Relaxed structures: Im-3m Mo(100) on Pnma PdGe(101)

6 cells of Mo(100) on 2 of PdGe(101), with [021] along [010]; the film is strained by +4.8% and −3.6% in the plane and −0.1% along its normal. The learned potential PET-MAD placed the film on the substrate, for up to three pairs of terminations. DFT then relaxed up to 6 Å on each side of the interface, with the rest of the substrate held and the rest of the film rigid, and the same atoms of each slab alone.

The interface (Ge24Mo48Pd24), relaxed in r2SCAN+rVV10:
96
Lattice="-7.0367 0 0 -3.5183 -8.5411 0 0 0 38.4" pbc="T T F"
Ge -6.163 -4.045 7.272
Ge -2.644 -4.045 7.272
Ge -9.673 -7.684 7.795
Ge -6.154 -7.684 7.795
Pd -7.913 -5.831 8.066
Pd -4.395 -5.831 8.066
Pd -6.16 -1.659 8.2
Pd -2.642 -1.659 8.2
Pd -7.92 -8.333 9.663
Pd -4.402 -8.333 9.663
Pd -6.158 -4.162 9.748
Pd -2.64 -4.162 9.748
Ge -7.919 -2.298 9.82
Ge -4.401 -2.298 9.82
Ge -7.918 -5.888 10.505
Ge -4.399 -5.888 10.505
Ge -9.678 -8.034 11.441
Ge -6.16 -8.034 11.441
Ge -6.156 -3.061 12.108
Ge -2.638 -3.061 12.108
Pd -6.157 -5.551 12.312
Pd -2.639 -5.551 12.312
Pd -4.398 -1.252 12.28
Pd -0.88 -1.252 12.28
Pd -9.676 -8.052 13.9
Pd -6.159 -8.065 13.916
Pd -7.984 -3.755 13.903
Pd -4.314 -3.702 13.953
Ge -7.907 -6.245 14.098
Ge -4.409 -6.212 14.072
Ge -0.896 -1.295 14.716
Ge -4.401 -1.236 14.851
Ge -6.191 -3.352 15.741
Ge -2.582 -3.474 15.977
Ge -9.819 -6.891 16.254
Ge -6.068 -7.064 16.389
Pd -7.824 -5.166 16.416
Pd -4.579 -5.173 16.456
Pd -6.318 -0.863 16.486
Pd -2.485 -0.946 16.549
Pd -4.49 -2.635 17.607
Pd -8.033 -7.674 17.772
Pd -4.005 -7.537 18.392
Pd -1.953 -3.268 18.496
Ge -6.388 -1.684 18.901
Ge -8.027 -5.645 18.981
Ge -5.014 -4.721 18.972
Ge -3.169 -0.668 19.03
Mo -5.975 -6.811 20.344
Mo -8.906 -8.182 20.4
Mo -3.063 -5.382 20.45
Mo -4.181 -2.583 20.449
Mo -7.079 -3.828 20.455
Mo -1.208 -1.079 20.488
Mo -3.9 -7.496 21.888
Mo -8.007 -6.069 21.876
Mo -5.078 -4.672 21.913
Mo -2.128 -3.219 21.933
Mo -6.194 -1.785 21.921
Mo -3.321 -0.371 21.891
Mo -8.872 -8.199 23.5
Mo -5.957 -6.789 23.478
Mo -3.018 -5.361 23.505
Mo -7.112 -3.941 23.507
Mo -4.181 -2.507 23.512
Mo -1.254 -1.086 23.511
Mo -3.898 -7.495 25.013
Mo -8.005 -6.072 25.017
Mo -5.065 -4.652 25.024
Mo -2.133 -3.228 25.025
Mo -6.242 -1.798 25.027
Mo -3.302 -0.378 25.021
Mo -8.879 -8.208 26.634
Mo -5.947 -6.784 26.634
Mo -3.015 -5.361 26.634
Mo -7.12 -3.937 26.634
Mo -4.188 -2.514 26.634
Mo -1.256 -1.09 26.634
Mo -3.893 -7.494 28.162
Mo -7.998 -6.071 28.162
Mo -5.066 -4.647 28.162
Mo -2.134 -3.224 28.162
Mo -6.239 -1.8 28.162
Mo -3.307 -0.377 28.162
Mo -8.878 -8.206 29.818
Mo -5.946 -6.782 29.818
Mo -3.014 -5.359 29.818
Mo -7.119 -3.935 29.818
Mo -4.187 -2.512 29.818
Mo -1.255 -1.088 29.818
Mo -3.89 -7.495 31.166
Mo -7.995 -6.071 31.166
Mo -5.063 -4.648 31.166
Mo -2.131 -3.224 31.166
Mo -6.236 -1.8 31.166
Mo -3.304 -0.377 31.166

The strained slab of Im-3m Mo(100) alone (Mo48), relaxed in r2SCAN+rVV10:
48
Lattice="-7.0367 0 0 -3.5183 -8.5411 0 0 0 24" pbc="T T F"
Mo -8.87 -8.215 6.677
Mo -5.938 -6.792 6.677
Mo -3.006 -5.368 6.677
Mo -7.111 -3.945 6.677
Mo -4.179 -2.521 6.677
Mo -1.247 -1.098 6.677
Mo -3.887 -7.503 8.03
Mo -7.992 -6.079 8.03
Mo -5.06 -4.656 8.03
Mo -2.128 -3.232 8.03
Mo -6.233 -1.809 8.03
Mo -3.301 -0.385 8.03
Mo -8.872 -8.215 9.671
Mo -5.94 -6.791 9.671
Mo -3.008 -5.368 9.671
Mo -7.113 -3.944 9.671
Mo -4.181 -2.521 9.671
Mo -1.249 -1.097 9.671
Mo -3.888 -7.504 11.181
Mo -7.992 -6.08 11.181
Mo -5.061 -4.657 11.181
Mo -2.129 -3.233 11.181
Mo -6.233 -1.81 11.181
Mo -3.301 -0.386 11.181
Mo -8.872 -8.215 12.797
Mo -5.94 -6.792 12.797
Mo -3.009 -5.368 12.797
Mo -7.113 -3.945 12.797
Mo -4.181 -2.521 12.797
Mo -1.249 -1.098 12.797
Mo -3.887 -7.502 14.325
Mo -7.991 -6.078 14.325
Mo -5.059 -4.654 14.325
Mo -2.127 -3.231 14.325
Mo -6.232 -1.807 14.325
Mo -3.3 -0.384 14.325
Mo -8.871 -8.213 15.981
Mo -5.939 -6.79 15.981
Mo -3.007 -5.366 15.981
Mo -7.112 -3.943 15.981
Mo -4.18 -2.519 15.981
Mo -1.248 -1.096 15.981
Mo -3.883 -7.502 17.33
Mo -7.988 -6.078 17.33
Mo -5.056 -4.655 17.33
Mo -2.124 -3.231 17.33
Mo -6.229 -1.808 17.33
Mo -3.297 -0.384 17.33

The interface (Ge24Mo48Pd24), relaxed in r2SCAN+rVV10:
96
Lattice="-7.0367 0 0 -3.5183 -8.5411 0 0 0 38.4" pbc="T T F"
Ge -7.918 -6.925 7.367
Ge -4.4 -6.925 7.367
Pd -7.916 -4.455 7.488
Pd -4.398 -4.455 7.488
Pd -6.163 -0.175 7.506
Pd -2.645 -0.175 7.506
Ge -4.4 -1.985 7.996
Ge -0.882 -1.985 7.996
Ge -6.157 -4.09 9.099
Ge -2.639 -4.09 9.099
Ge -9.671 -7.685 9.714
Ge -6.153 -7.685 9.714
Pd -7.911 -5.926 9.965
Pd -4.393 -5.926 9.965
Pd -6.159 -1.669 9.987
Pd -2.641 -1.669 9.987
Pd -7.917 -8.387 11.556
Pd -4.399 -8.387 11.556
Pd -6.156 -4.158 11.597
Pd -2.638 -4.158 11.597
Ge -7.918 -2.331 11.738
Ge -4.399 -2.331 11.738
Ge -7.916 -5.903 12.412
Ge -4.398 -5.903 12.412
Ge -9.675 -8.044 13.339
Ge -6.157 -8.044 13.339
Ge -6.12 -3.055 13.97
Ge -2.664 -3.12 14.074
Pd -0.907 -1.255 14.102
Pd -2.681 -5.572 14.242
Pd -6.141 -5.549 14.209
Pd -4.359 -1.263 14.181
Pd -9.55 -8.025 15.77
Pd -6.223 -8.015 15.804
Pd -7.789 -3.66 15.763
Pd -4.525 -3.726 15.875
Ge -7.875 -6.143 16.03
Ge -4.438 -6.234 16.096
Ge -0.945 -1.186 16.513
Ge -4.32 -1.243 16.775
Ge -2.598 -3.231 17.579
Ge -9.796 -7.086 18.108
Ge -6.037 -3.47 18.096
Pd -6.319 -0.95 18.242
Pd -8.071 -4.993 18.269
Pd -4.105 -5.086 18.446
Pd -2.359 -0.888 18.52
Ge -6.766 -7.104 19.029
Mo -4.519 -7.7 20.237
Mo -2.91 -3.359 20.297
Mo -7.308 -2.3 20.253
Mo -4.428 -0.755 20.294
Mo -8.961 -6.349 20.403
Mo -6.046 -4.942 20.377
Mo -2.22 -1.349 21.736
Mo -9.783 -8.491 21.849
Mo -6.873 -7.095 21.811
Mo -3.968 -5.632 21.793
Mo -8.084 -4.24 21.837
Mo -5.148 -2.808 21.76
Mo -4.824 -7.776 23.372
Mo -8.944 -6.338 23.426
Mo -6.006 -4.926 23.417
Mo -3.074 -3.485 23.384
Mo -7.187 -2.086 23.362
Mo -4.242 -0.659 23.401
Mo -9.814 -8.486 24.929
Mo -6.883 -7.062 24.914
Mo -3.956 -5.641 24.92
Mo -8.061 -4.21 24.931
Mo -5.127 -2.786 24.906
Mo -2.193 -1.361 24.901
Mo -4.831 -7.769 26.524
Mo -8.936 -6.345 26.524
Mo -6.004 -4.922 26.524
Mo -3.072 -3.498 26.524
Mo -7.177 -2.075 26.524
Mo -4.245 -0.651 26.524
Mo -9.814 -8.478 28.053
Mo -6.882 -7.055 28.053
Mo -3.95 -5.631 28.053
Mo -8.055 -4.208 28.053
Mo -5.123 -2.784 28.053
Mo -2.191 -1.361 28.053
Mo -4.83 -7.767 29.709
Mo -8.935 -6.343 29.709
Mo -6.003 -4.92 29.709
Mo -3.071 -3.496 29.709
Mo -7.176 -2.073 29.709
Mo -4.244 -0.649 29.709
Mo -9.811 -8.479 31.057
Mo -6.879 -7.055 31.057
Mo -3.947 -5.632 31.057
Mo -8.052 -4.208 31.057
Mo -5.12 -2.785 31.057
Mo -2.188 -1.361 31.057
